Relaxed structures: Pnma TlAgTe(001) on Fm-3m MgS(100)

3 cells of TlAgTe(001) on 10 of MgS(100), with [110] along [010]; the film is strained by +4.4% and +0.7% in the plane and −4.0% along its normal. The learned potential PET-MAD placed the film on the substrate, for up to three pairs of terminations. DFT then relaxed up to 6 Å on each side of the interface, with the rest of the substrate held and the rest of the film rigid, and the same atoms of each slab alone.

The interface (36 Ag, 70 Mg, 70 S, 36 Te and 36 Tl atoms), relaxed in r2SCAN+rVV10:
248
Lattice="-7.3259 7.3259 0 -10.9889 -7.3259 0 0 0 53.76" pbc="T T F"
S -9.159 -5.498 7.013
S -12.822 -1.835 7.013
S -9.159 -1.835 7.013
S -5.496 -1.835 7.013
S -12.822 1.828 7.013
S -9.159 1.828 7.013
S -5.496 1.828 7.013
S -1.833 1.828 7.013
S -9.159 5.491 7.013
S -5.496 5.491 7.013
Mg -10.992 -3.664 7.197
Mg -7.329 -3.664 7.197
Mg -14.655 -0.001 7.197
Mg -10.992 -0.001 7.197
Mg -7.329 -0.001 7.197
Mg -3.666 -0.001 7.197
Mg -0.003 -0.001 7.197
Mg -10.992 3.662 7.197
Mg -7.329 3.662 7.197
Mg -3.666 3.662 7.197
Mg -9.158 -5.495 9.625
Mg -12.82 -1.832 9.625
Mg -9.158 -1.832 9.625
Mg -5.495 -1.832 9.625
Mg -12.82 1.83 9.625
Mg -9.158 1.83 9.625
Mg -5.495 1.83 9.625
Mg -1.832 1.831 9.625
Mg -9.158 5.494 9.625
Mg -5.495 5.494 9.625
S -10.989 -3.666 9.705
S -7.327 -3.666 9.705
S -14.652 -0.003 9.705
S -10.989 -0.003 9.705
S -7.327 -0.003 9.705
S -3.664 -0.003 9.705
S -10.989 3.66 9.705
S -7.327 3.66 9.705
S -3.664 3.66 9.705
S -7.327 7.323 9.705
S -9.157 -5.494 12.269
Mg -10.989 -3.663 12.269
Mg -7.326 -3.663 12.269
S -12.82 -1.831 12.269
S -9.157 -1.831 12.269
S -5.494 -1.831 12.269
Mg -14.652 0 12.269
Mg -10.989 0 12.269
Mg -7.326 0 12.269
Mg -3.663 0 12.269
Mg 0 0 12.269
S -12.82 1.832 12.269
S -9.157 1.832 12.269
S -5.494 1.832 12.269
S -1.831 1.831 12.269
Mg -10.989 3.663 12.269
Mg -7.326 3.663 12.269
Mg -3.663 3.663 12.269
S -9.157 5.494 12.269
S -5.494 5.494 12.269
Mg -9.157 -5.494 14.859
S -10.989 -3.663 14.859
S -7.326 -3.663 14.859
Mg -12.82 -1.831 14.859
Mg -9.157 -1.831 14.859
Mg -5.494 -1.831 14.859
S -14.652 0 14.859
S -10.989 0 14.859
S -7.326 0 14.859
S -3.663 0 14.859
S 0 0 14.859
Mg -12.82 1.832 14.859
Mg -9.157 1.832 14.859
Mg -5.494 1.832 14.859
Mg -1.831 1.831 14.859
S -10.989 3.663 14.859
S -7.326 3.663 14.859
S -3.663 3.663 14.859
Mg -9.157 5.494 14.859
Mg -5.494 5.494 14.859
S -9.157 -5.494 17.449
Mg -10.989 -3.663 17.449
Mg -7.326 -3.663 17.449
S -12.82 -1.831 17.449
S -9.157 -1.831 17.449
S -5.494 -1.831 17.449
Mg -14.652 0 17.449
Mg -10.989 0 17.449
Mg -7.326 0 17.449
Mg -3.663 0 17.449
Mg 0 0 17.449
S -12.82 1.832 17.449
S -9.157 1.832 17.449
S -5.494 1.832 17.449
S -1.831 1.831 17.449
Mg -10.989 3.663 17.449
Mg -7.326 3.663 17.449
Mg -3.663 3.663 17.449
S -9.157 5.494 17.449
S -5.494 5.494 17.449
Mg -9.165 -5.495 20.027
S -10.949 -3.654 20.047
S -18.273 0.004 20.001
S -14.667 0.022 20.047
S -7.34 -0.015 20.035
S -3.688 -0.011 19.989
Mg -1.835 1.826 19.998
S -7.319 3.646 20.037
S -3.684 3.673 19.991
S -7.355 -3.668 20.054
Mg -12.82 -1.831 20.091
Mg -9.168 -1.817 20.05
Mg -5.488 -1.845 20.103
S -10.988 -0.018 20.118
Mg -12.798 1.832 20.111
Mg -9.182 1.827 20.138
Mg -5.498 1.827 20.082
S -10.998 3.655 20.091
Mg -9.159 5.481 20.066
Mg -5.498 5.486 20.089
Mg -7.309 0.027 22.538
Mg -3.633 -0.011 22.488
Mg -0.024 -0.012 22.511
S -1.841 1.811 22.464
Mg -3.667 3.625 22.495
Mg -11.063 -3.691 22.579
Mg -7.293 -3.64 22.554
Mg -14.652 -0.031 22.551
Mg -7.332 3.662 22.566
S -9.113 5.535 22.6
S -12.873 -1.886 22.658
S -5.515 -1.789 22.72
S -12.877 1.846 22.716
S -9.121 1.806 22.741
S -5.471 1.83 22.74
S -9.138 -1.886 22.838
Mg -11.038 0.018 22.808
Mg -10.947 3.691 22.765
S -5.492 5.493 22.755
S -9.181 -5.504 22.888
Ag -9.872 -5.806 25.356
Ag -8.833 -1.59 25.354
Te -11.422 -0.429 25.747
Te -10.545 4.268 25.655
Te -12.6 -5.308 25.805
Tl -13.354 2.503 25.946
Tl -14.41 -2.313 25.991
Tl -4.773 0.157 26.033
Ag -8.062 3.699 26.346
Tl -8.285 6.604 27.345
Tl -10.73 -3.267 27.502
Tl -9.612 1.398 27.5
Te -7.3 -1.726 27.576
Te -15.874 0.656 27.601
Te -5.825 3.078 27.59
Ag -4.513 -2.555 28.045
Ag -13.042 -0.035 27.992
Ag -2.804 2.279 28.269
Ag -8.008 -4.186 28.945
Ag -6.786 0.752 28.953
Ag -5.537 5.538 28.987
Te -13.509 -2.49 29.432
Te -3.736 -0.141 29.403
Te -12.315 2.332 29.445
Tl -9.04 4.008 29.824
Tl -11.291 -5.82 29.916
Tl -10.243 -0.883 29.925
Tl -5.927 -2.122 31.012
Tl -14.473 0.321 31.012
Tl -4.706 2.763 31.012
Te -9.144 -3.842 31.51
Te -7.923 1.042 31.51
Te -6.702 5.926 31.51
Ag -12.041 -2.974 31.735
Ag -2.273 -0.533 31.735
Ag -10.82 1.909 31.735
Ag -9.927 -6.237 32.871
Ag -8.705 -1.353 32.871
Ag -7.484 3.531 32.871
Te -12.809 -5.371 33.095
Te -11.588 -0.487 33.095
Te -10.367 4.397 33.095
Tl -14.813 -2.21 33.588
Tl -5.045 0.232 33.588
Tl -13.592 2.674 33.588
Tl -10.54 -3.42 34.774
Tl -9.319 1.464 34.774
Tl -8.098 6.348 34.774
Te -7.314 -1.712 35.266
Te -15.861 0.73 35.266
Te -6.093 3.172 35.266
Ag -4.427 -2.579 35.491
Ag -12.974 -0.137 35.491
Ag -3.206 2.305 35.491
Ag -7.768 -4.195 36.623
Ag -16.315 -1.753 36.623
Ag -6.547 0.689 36.623
Te -13.419 -2.619 36.851
Te -3.651 -0.177 36.851
Te -12.198 2.265 36.851
Tl -11.417 -5.777 37.348
Tl -10.196 -0.893 37.348
Tl -8.975 3.991 37.348
Tl -5.927 -2.122 38.527
Tl -14.473 0.321 38.527
Tl -4.706 2.763 38.527
Te -9.144 -3.842 39.025
Te -7.923 1.042 39.025
Te -6.702 5.926 39.025
Ag -12.041 -2.974 39.25
Ag -2.273 -0.533 39.25
Ag -10.82 1.909 39.25
Ag -9.927 -6.237 40.386
Ag -8.705 -1.353 40.386
Ag -7.484 3.531 40.386
Te -12.809 -5.371 40.61
Te -11.588 -0.487 40.61
Te -10.367 4.397 40.61
Tl -14.813 -2.21 41.103
Tl -5.045 0.232 41.103
Tl -13.592 2.674 41.103
Tl -10.604 -3.392 42.221
Tl -9.383 1.492 42.221
Tl -8.162 6.376 42.221
Te -7.234 -1.776 42.725
Te -15.78 0.666 42.725
Te -6.012 3.108 42.725
Ag -4.313 -2.569 43.104
Ag -12.859 -0.127 43.104
Ag -3.092 2.315 43.104
Ag -7.963 -4.182 44.121
Ag -16.51 -1.74 44.121
Ag -6.742 0.702 44.121
Te -13.544 -2.548 44.447
Te -3.776 -0.106 44.447
Te -12.323 2.336 44.447
Tl -11.01 -5.89 44.676
Tl -9.79 -1.006 44.676
Tl -8.568 3.878 44.676
Ag -11.435 -3.165 45.895
Ag -1.667 -0.723 45.895
Ag -10.214 1.718 45.895
Tl -6.208 -2.041 46.299
Tl -14.755 0.401 46.299
Tl -4.987 2.843 46.299
Te -9.03 -3.915 46.697
Te -7.809 0.969 46.697
Te -6.587 5.853 46.697

The strained slab of Pnma TlAgTe(001) alone (36 Ag, 36 Te and 36 Tl atoms), relaxed in r2SCAN+rVV10:
108
Lattice="-7.3259 7.3259 0 -10.9889 -7.3259 0 0 0 34.56" pbc="T T F"
Te -11.686 -0.447 6.649
Te -12.907 -5.331 6.651
Te -10.467 4.439 6.65
Tl -14.514 -2.318 7.111
Tl -4.751 0.126 7.113
Tl -13.296 2.568 7.112
Ag -10.497 -6.064 7.461
Ag -9.281 -1.187 7.465
Ag -8.061 3.701 7.467
Tl -10.94 -3.344 8.639
Tl -9.721 1.54 8.631
Tl -8.502 6.431 8.628
Te -7.164 -1.824 8.907
Te -15.71 0.618 8.907
Te -5.942 3.06 8.905
Ag -4.192 -2.614 9.206
Ag -12.741 -0.172 9.203
Ag -2.968 2.269 9.207
Ag -7.933 -4.23 10.227
Ag -16.485 -1.787 10.224
Ag -6.715 0.656 10.225
Te -13.498 -2.574 10.617
Te -3.73 -0.132 10.617
Te -12.276 2.309 10.616
Tl -11.372 -5.84 11.114
Tl -10.153 -0.952 11.114
Tl -8.928 3.931 11.11
Tl -5.934 -2.148 12.233
Tl -14.48 0.294 12.233
Tl -4.713 2.736 12.233
Te -9.151 -3.869 12.731
Te -7.93 1.015 12.731
Te -6.709 5.899 12.731
Ag -12.048 -3.001 12.956
Ag -2.28 -0.559 12.956
Ag -10.827 1.883 12.956
Ag -9.934 -6.264 14.092
Ag -8.713 -1.38 14.092
Ag -7.492 3.504 14.092
Te -12.816 -5.398 14.315
Te -11.595 -0.514 14.315
Te -10.374 4.37 14.315
Tl -14.82 -2.237 14.809
Tl -5.052 0.205 14.809
Tl -13.599 2.647 14.809
Tl -10.547 -3.446 15.995
Tl -9.326 1.437 15.995
Tl -8.105 6.322 15.995
Te -7.321 -1.738 16.486
Te -15.868 0.704 16.486
Te -6.1 3.146 16.486
Ag -4.434 -2.606 16.712
Ag -12.981 -0.164 16.712
Ag -3.213 2.278 16.712
Ag -7.775 -4.222 17.843
Ag -16.322 -1.78 17.843
Ag -6.554 0.662 17.843
Te -13.426 -2.646 18.072
Te -3.658 -0.204 18.072
Te -12.205 2.238 18.072
Tl -11.424 -5.804 18.568
Tl -10.203 -0.92 18.568
Tl -8.982 3.964 18.568
Tl -5.934 -2.148 19.748
Tl -14.48 0.294 19.748
Tl -4.713 2.736 19.748
Te -9.151 -3.869 20.246
Te -7.93 1.015 20.246
Te -6.709 5.899 20.246
Ag -12.048 -3.001 20.471
Ag -2.28 -0.559 20.471
Ag -10.827 1.883 20.471
Ag -9.934 -6.264 21.607
Ag -8.713 -1.38 21.607
Ag -7.492 3.504 21.607
Te -12.816 -5.398 21.831
Te -11.595 -0.514 21.831
Te -10.374 4.37 21.831
Tl -14.82 -2.237 22.324
Tl -5.052 0.205 22.324
Tl -13.599 2.647 22.324
Tl -10.611 -3.419 23.442
Tl -9.39 1.465 23.442
Tl -8.169 6.349 23.442
Te -7.24 -1.802 23.946
Te -15.787 0.64 23.946
Te -6.019 3.082 23.946
Ag -4.32 -2.595 24.325
Ag -12.866 -0.154 24.325
Ag -3.099 2.288 24.325
Ag -7.97 -4.209 25.342
Ag -16.517 -1.767 25.342
Ag -6.749 0.675 25.342
Te -13.551 -2.575 25.667
Te -3.783 -0.133 25.667
Te -12.33 2.309 25.667
Tl -11.018 -5.917 25.897
Tl -9.796 -1.033 25.897
Tl -8.575 3.851 25.897
Ag -11.442 -3.192 27.116
Ag -1.674 -0.75 27.116
Ag -10.221 1.692 27.116
Tl -6.215 -2.067 27.519
Tl -14.762 0.374 27.519
Tl -4.994 2.816 27.519
Te -9.037 -3.942 27.917
Te -7.815 0.942 27.917
Te -6.594 5.826 27.917

The interface (36 Ag, 70 Mg, 70 S, 36 Te and 36 Tl atoms), relaxed in r2SCAN+rVV10:
248
Lattice="-7.3259 7.3259 0 -10.9889 -7.3259 0 0 0 53.76" pbc="T T F"
S -9.159 -5.498 7.049
S -12.822 -1.835 7.049
S -9.159 -1.835 7.049
S -5.496 -1.835 7.049
S -12.822 1.828 7.049
S -9.159 1.828 7.049
S -5.496 1.828 7.049
S -1.833 1.828 7.049
S -9.159 5.491 7.049
S -5.496 5.491 7.049
Mg -10.992 -3.664 7.233
Mg -7.329 -3.664 7.233
Mg -14.655 -0.001 7.233
Mg -10.992 -0.001 7.233
Mg -7.329 -0.001 7.233
Mg -3.666 -0.001 7.233
Mg -0.003 -0.001 7.233
Mg -10.992 3.662 7.233
Mg -7.329 3.662 7.233
Mg -3.666 3.662 7.233
Mg -9.158 -5.495 9.661
S -10.989 -3.666 9.741
S -7.327 -3.666 9.741
Mg -12.82 -1.832 9.661
Mg -9.158 -1.832 9.661
Mg -5.495 -1.832 9.661
S -14.652 -0.003 9.741
S -10.989 -0.003 9.741
S -7.327 -0.003 9.741
S -3.664 -0.003 9.741
Mg -12.82 1.83 9.661
Mg -9.158 1.83 9.661
Mg -5.495 1.83 9.661
Mg -1.832 1.831 9.661
S -10.989 3.66 9.741
S -7.327 3.66 9.741
S -3.664 3.66 9.741
Mg -9.158 5.494 9.661
Mg -5.495 5.494 9.661
S -7.327 7.323 9.741
S -9.157 -5.494 12.305
Mg -10.989 -3.663 12.305
Mg -7.326 -3.663 12.305
S -12.82 -1.831 12.305
S -9.157 -1.831 12.305
S -5.494 -1.831 12.305
Mg -14.652 0 12.305
Mg -10.989 0 12.305
Mg -7.326 0 12.305
Mg -3.663 0 12.305
Mg 0 0 12.305
S -12.82 1.832 12.305
S -9.157 1.832 12.305
S -5.494 1.832 12.305
S -1.831 1.831 12.305
Mg -10.989 3.663 12.305
Mg -7.326 3.663 12.305
Mg -3.663 3.663 12.305
S -9.157 5.494 12.305
S -5.494 5.494 12.305
Mg -9.157 -5.494 14.895
S -10.989 -3.663 14.895
S -7.326 -3.663 14.895
Mg -12.82 -1.831 14.895
Mg -9.157 -1.831 14.895
Mg -5.494 -1.831 14.895
S -14.652 0 14.895
S -10.989 0 14.895
S -7.326 0 14.895
S -3.663 0 14.895
S 0 0 14.895
Mg -12.82 1.832 14.895
Mg -9.157 1.832 14.895
Mg -5.494 1.832 14.895
Mg -1.831 1.831 14.895
S -10.989 3.663 14.895
S -7.326 3.663 14.895
S -3.663 3.663 14.895
Mg -9.157 5.494 14.895
Mg -5.494 5.494 14.895
S -9.157 -5.494 17.485
Mg -10.989 -3.663 17.485
Mg -7.326 -3.663 17.485
S -12.82 -1.831 17.485
S -9.157 -1.831 17.485
S -5.494 -1.831 17.485
Mg -14.652 0 17.485
Mg -10.989 0 17.485
Mg -7.326 0 17.485
Mg -3.663 0 17.485
Mg 0 0 17.485
S -12.82 1.832 17.485
S -9.157 1.832 17.485
S -5.494 1.832 17.485
S -1.831 1.831 17.485
Mg -10.989 3.663 17.485
Mg -7.326 3.663 17.485
Mg -3.663 3.663 17.485
S -9.157 5.494 17.485
S -5.494 5.494 17.485
Mg -9.167 -5.487 20.044
S -11.031 -3.667 20.041
S -7.302 -3.653 20.011
S -14.643 -0.003 20.018
Mg -12.811 -5.489 20.071
Mg -12.821 -1.821 20.11
Mg -9.164 -1.82 20.089
Mg -5.491 -1.82 20.132
S -10.996 0.019 20.061
S -7.316 -0.003 20.122
S -3.628 0.006 20.094
S -0.04 -0.009 20.1
Mg -12.812 1.839 20.096
Mg -5.523 1.822 20.121
S -3.659 3.64 20.072
S -10.972 3.673 20.08
Mg -9.145 5.474 20.11
Mg -5.501 5.496 20.114
Mg -9.127 1.832 20.17
S -7.322 3.679 20.159
S -9.152 -5.466 22.525
Mg -7.372 -3.646 22.474
Mg -14.655 0.06 22.503
Mg -10.947 -7.284 22.642
Mg -14.638 -3.647 22.557
Mg -10.986 -3.645 22.569
S -9.213 -1.878 22.626
Mg -10.986 -0.007 22.578
Mg -3.665 -0.027 22.592
Mg -10.976 3.634 22.599
S -16.438 -1.774 22.707
S -12.842 -1.811 22.734
S -5.448 1.806 22.721
S -5.471 -1.88 22.753
Mg -7.394 -0.063 22.797
S -12.84 1.834 22.759
S -9.184 1.828 22.771
Mg -7.309 3.653 22.861
S -9.178 5.533 22.897
S -12.796 -5.455 22.966
Ag -11.888 -5.056 25.508
Tl -6.336 -3.955 25.619
Tl -15.069 -1.528 25.604
Ag -9.417 5.033 25.556
Te -7.692 -0.772 25.735
Tl -5.095 1.14 25.693
Te -6.74 3.895 25.799
Te -9.128 -5.846 25.978
Ag -10.361 0.01 26.279
Te -11.706 -2.412 26.866
Te -10.642 2.721 26.876
Ag -8.991 -3.095 27.138
Te -1.968 0.096 27.068
Ag -7.961 1.673 27.177
Ag -6.655 6.451 27.205
Tl -4.943 -1.6 27.8
Tl -13.459 0.629 27.792
Tl -3.618 3.2 27.876
Tl -10.399 -5.422 28.877
Tl -8.119 4.347 28.886
Tl -9.151 -0.562 29.045
Te -7.315 -3.624 29.35
Te -15.863 -1.221 29.39
Te -6.163 1.278 29.387
Ag -12.666 -2.105 29.504
Ag -11.627 2.81 29.519
Ag -3.04 0.36 29.627
Ag -6.572 -1.218 30.723
Ag -15.119 1.224 30.723
Ag -5.351 3.666 30.723
Te -13.444 -4.527 30.951
Te -3.676 -2.085 30.951
Te -12.223 0.357 30.951
Tl -10.222 -2.8 31.448
Tl -9.001 2.084 31.448
Tl -7.78 6.968 31.448
Tl -14.499 -1.587 32.628
Tl -4.731 0.855 32.628
Tl -13.278 3.297 32.628
Te -9.169 -5.75 33.125
Te -7.948 -0.866 33.125
Te -6.727 4.018 33.125
Ag -12.067 -4.882 33.351
Ag -10.846 0.002 33.351
Ag -9.625 4.886 33.351
Ag -8.731 -3.261 34.486
Ag -17.278 -0.819 34.486
Ag -7.51 1.623 34.486
Te -11.614 -2.394 34.71
Te -1.846 0.047 34.71
Te -10.393 2.489 34.71
Tl -5.071 -1.675 35.203
Tl -13.618 0.767 35.203
Tl -3.85 3.208 35.203
Tl -10.566 -5.327 36.39
Tl -9.345 -0.443 36.39
Tl -8.124 4.441 36.39
Te -7.34 -3.619 36.881
Te -15.887 -1.177 36.881
Te -6.119 1.265 36.881
Ag -12.999 -2.045 37.107
Ag -3.231 0.397 37.107
Ag -11.778 2.839 37.107
Ag -6.572 -1.218 38.238
Ag -15.119 1.224 38.238
Ag -5.351 3.666 38.238
Te -13.444 -4.527 38.467
Te -3.676 -2.085 38.467
Te -12.223 0.357 38.467
Tl -10.222 -2.8 38.963
Tl -9.001 2.084 38.963
Tl -7.78 6.968 38.963
Tl -14.499 -1.587 40.143
Tl -4.731 0.855 40.143
Tl -13.278 3.297 40.143
Te -9.169 -5.75 40.641
Te -7.948 -0.866 40.641
Te -6.727 4.018 40.641
Ag -12.067 -4.882 40.866
Ag -10.846 0.002 40.866
Ag -9.625 4.886 40.866
Ag -8.659 -3.275 42.024
Ag -17.205 -0.833 42.024
Ag -7.438 1.608 42.024
Te -11.658 -2.395 42.277
Te -1.89 0.047 42.277
Te -10.437 2.489 42.277
Tl -4.918 -1.763 42.518
Tl -13.464 0.679 42.518
Tl -3.696 3.121 42.518
Tl -10.508 -5.336 43.877
Tl -9.287 -0.452 43.877
Tl -8.066 4.432 43.877
Te -7.55 -3.452 44.609
Ag -13.302 -2.003 44.615
Te -16.097 -1.01 44.609
Ag -3.534 0.439 44.615
Te -6.329 1.432 44.609
Ag -12.081 2.881 44.615
Ag -5.884 -1.241 45.26
Ag -14.431 1.201 45.26
Ag -4.663 3.643 45.26
Te -13.138 -4.656 46.045
Te -3.37 -2.214 46.045
Te -11.917 0.228 46.045
Tl -10.656 -2.701 46.719
Tl -0.888 -0.259 46.719
Tl -9.435 2.183 46.719

The strained slab of Pnma TlAgTe(001) alone (36 Ag, 36 Te and 36 Tl atoms), relaxed in r2SCAN+rVV10:
108
Lattice="-7.3259 7.3259 0 -10.9889 -7.3259 0 0 0 35.84" pbc="T T F"
Tl -6.383 -3.947 7.093
Tl -14.92 -1.486 7.076
Tl -5.131 0.941 7.101
Te -8.908 -5.891 7.701
Te -7.656 -1.005 7.673
Te -6.44 3.873 7.672
Ag -11.386 -4.859 8.457
Ag -10.129 -0.001 8.464
Ag -8.921 4.876 8.462
Ag -9.005 -3.218 9.1
Te -11.848 -2.196 9.074
Te -2.056 0.224 9.084
Ag -7.763 1.646 9.097
Te -10.61 2.665 9.086
Ag -6.545 6.499 9.104
Tl -5.002 -1.669 9.87
Tl -13.559 0.789 9.875
Tl -3.78 3.223 9.87
Tl -10.364 -5.476 11.155
Tl -9.145 -0.571 11.178
Tl -7.927 4.301 11.174
Te -7.392 -3.621 11.452
Te -15.927 -1.185 11.459
Te -6.161 1.259 11.454
Ag -12.769 -2.102 11.709
Ag -3.009 0.342 11.706
Ag -11.548 2.782 11.712
Ag -6.554 -1.227 12.853
Ag -15.101 1.215 12.853
Ag -5.333 3.657 12.853
Te -13.427 -4.535 13.081
Te -3.659 -2.093 13.081
Te -12.206 0.349 13.081
Tl -10.204 -2.809 13.578
Tl -8.983 2.075 13.578
Tl -7.762 6.959 13.578
Tl -14.481 -1.596 14.757
Tl -4.713 0.847 14.757
Tl -13.26 3.288 14.757
Te -9.151 -5.758 15.255
Te -7.93 -0.874 15.255
Te -6.709 4.01 15.255
Ag -12.049 -4.89 15.48
Ag -10.828 -0.007 15.48
Ag -9.607 4.877 15.48
Ag -8.713 -3.269 16.616
Ag -17.26 -0.827 16.616
Ag -7.492 1.614 16.616
Te -11.596 -2.403 16.84
Te -1.828 0.039 16.84
Te -10.375 2.481 16.84
Tl -5.053 -1.684 17.333
Tl -13.6 0.758 17.333
Tl -3.832 3.2 17.333
Tl -10.548 -5.336 18.519
Tl -9.327 -0.452 18.519
Tl -8.106 4.432 18.519
Te -7.322 -3.627 19.011
Te -15.869 -1.185 19.011
Te -6.101 1.256 19.011
Ag -12.981 -2.053 19.236
Ag -3.213 0.389 19.236
Ag -11.76 2.831 19.236
Ag -6.554 -1.227 20.368
Ag -15.101 1.215 20.368
Ag -5.333 3.657 20.368
Te -13.427 -4.535 20.596
Te -3.659 -2.093 20.596
Te -12.206 0.349 20.596
Tl -10.204 -2.809 21.093
Tl -8.983 2.075 21.093
Tl -7.762 6.959 21.093
Tl -14.481 -1.596 22.272
Tl -4.713 0.847 22.272
Tl -13.26 3.288 22.272
Te -9.151 -5.758 22.77
Te -7.93 -0.874 22.77
Te -6.709 4.01 22.77
Ag -12.049 -4.89 22.995
Ag -10.828 -0.007 22.995
Ag -9.607 4.877 22.995
Ag -8.641 -3.284 24.154
Ag -17.188 -0.842 24.154
Ag -7.42 1.6 24.154
Te -11.64 -2.404 24.407
Te -1.872 0.038 24.407
Te -10.419 2.48 24.407
Tl -4.9 -1.772 24.647
Tl -13.446 0.671 24.647
Tl -3.679 3.112 24.647
Tl -10.49 -5.345 26.007
Tl -9.269 -0.461 26.007
Tl -8.048 4.423 26.007
Te -7.532 -3.461 26.738
Ag -13.284 -2.011 26.744
Te -16.079 -1.019 26.738
Ag -3.516 0.431 26.744
Te -6.311 1.423 26.738
Ag -12.063 2.873 26.744
Ag -5.866 -1.25 27.39
Ag -14.413 1.192 27.39
Ag -4.645 3.634 27.39
Te -13.12 -4.664 28.174
Te -3.352 -2.223 28.174
Te -11.899 0.219 28.174
Tl -10.639 -2.709 28.849
Tl -0.871 -0.267 28.849
Tl -9.418 2.174 28.849
